Relaxed structures: Pnma Cr3C(011) on Pna21 MgSiN2(010)

2 cells of Cr3C(011) on 3 of MgSiN2(010), with [100] along [001]; the film is strained by −0.6% and −4.1% in the plane and +2.9% along its normal. The learned potential PET-MAD placed the film on the substrate, for up to three pairs of terminations. DFT then relaxed up to 6 Å on each side of the interface, with the rest of the substrate held and the rest of the film rigid, and the same atoms of each slab alone.

The strained slab of Pnma Cr3C(011) alone (32 C and 96 Cr atoms), relaxed in r2SCAN+rVV10:
128
Lattice="4.9739 0 0 0 15.7826 0 0 0 28" pbc="T T F"
Cr 1.679 0.333 6.896
Cr 0.653 4.278 6.896
Cr 1.679 8.224 6.896
Cr 0.653 12.169 6.896
C 0.694 2.028 7.188
C 1.638 5.973 7.188
C 0.694 9.919 7.188
C 1.638 13.864 7.188
Cr 4.045 0.987 7.548
Cr 3.261 4.933 7.547
Cr 4.045 8.879 7.548
Cr 3.261 12.824 7.547
Cr 2.349 2.722 7.955
Cr 4.957 6.667 7.955
Cr 2.349 10.613 7.955
Cr 4.957 14.559 7.955
Cr 4.845 3.261 8.608
Cr 2.461 7.206 8.607
Cr 4.845 11.152 8.608
Cr 2.461 15.098 8.607
Cr 0.821 1.111 9.132
Cr 1.512 5.057 9.132
Cr 0.821 9.002 9.132
Cr 1.512 12.948 9.132
C 3.095 3.797 9.476
C 4.211 7.742 9.477
C 3.095 11.688 9.476
C 4.211 15.633 9.477
Cr 3.296 1.601 9.838
Cr 4.009 5.547 9.839
Cr 3.296 9.492 9.838
Cr 4.009 13.438 9.839
Cr 1.543 3.022 10.58
Cr 0.789 6.968 10.58
Cr 1.543 10.914 10.58
Cr 0.789 14.859 10.58
C 1.761 0.824 10.908
C 0.571 4.769 10.909
C 1.761 8.716 10.908
C 0.571 12.661 10.909
Cr 4.012 3.5 11.283
Cr 3.293 7.446 11.283
Cr 4.012 11.391 11.283
Cr 3.293 15.337 11.283
Cr 0.047 1.383 11.769
Cr 2.284 5.33 11.77
Cr 0.047 9.275 11.769
Cr 2.284 13.221 11.77
Cr 2.529 1.865 12.445
Cr 4.776 5.811 12.445
Cr 2.529 9.756 12.445
Cr 4.776 13.702 12.445
Cr 0.8 3.653 12.932
Cr 1.531 7.598 12.934
Cr 0.8 11.544 12.932
Cr 1.531 15.489 12.934
C 4.249 2.399 13.31
C 3.058 6.346 13.311
C 4.249 10.29 13.31
C 3.058 14.237 13.311
Cr 4.013 0.21 13.608
Cr 3.291 4.153 13.607
Cr 4.013 8.102 13.608
Cr 3.291 12.044 13.607
Cr 0.809 1.62 14.388
Cr 1.526 5.563 14.389
Cr 0.809 9.511 14.388
Cr 1.526 13.454 14.389
C 1.763 3.373 14.689
C 0.572 7.319 14.689
C 1.763 11.264 14.689
C 0.572 15.21 14.689
Cr 3.287 2.123 15.064
Cr 4.021 6.067 15.064
Cr 3.287 10.014 15.064
Cr 4.021 13.958 15.064
Cr 0.043 3.909 15.553
Cr 2.292 7.854 15.551
Cr 0.043 11.8 15.553
Cr 2.292 15.746 15.551
Cr 4.758 0.454 16.219
Cr 2.547 4.399 16.221
Cr 4.758 8.346 16.219
Cr 2.547 12.29 16.221
Cr 1.512 2.275 16.728
Cr 0.82 6.22 16.729
Cr 1.512 10.166 16.728
Cr 0.82 14.112 16.729
C 3.063 1.016 17.076
C 4.245 4.961 17.075
C 3.063 8.907 17.076
C 4.245 12.853 17.075
Cr 4 2.78 17.428
Cr 3.303 6.723 17.425
Cr 4 10.671 17.428
Cr 3.303 14.614 17.425
Cr 1.514 0.27 18.153
Cr 0.819 4.22 18.153
Cr 1.514 8.162 18.153
Cr 0.819 12.111 18.153
C 0.592 2.032 18.526
C 1.74 5.98 18.529
C 0.592 9.924 18.526
C 1.74 13.871 18.529
Cr 3.994 0.769 18.868
Cr 3.313 4.719 18.869
Cr 3.994 8.66 18.868
Cr 3.313 12.61 18.869
Cr 2.317 2.571 19.422
Cr 0.015 6.52 19.433
Cr 2.317 10.462 19.422
Cr 0.015 14.411 19.433
Cr 4.792 3.087 20.04
Cr 2.508 7.035 20.043
Cr 4.792 10.979 20.04
Cr 2.508 14.927 20.043
Cr 0.809 0.889 20.448
Cr 1.514 4.825 20.444
Cr 0.809 8.78 20.448
Cr 1.514 12.717 20.444
C 3.148 3.781 20.785
C 4.155 7.731 20.789
C 3.148 11.672 20.785
C 4.155 15.622 20.789
Cr 3.143 1.513 21.074
Cr 4.151 5.459 21.076
Cr 3.143 9.405 21.074
Cr 4.151 13.35 21.076
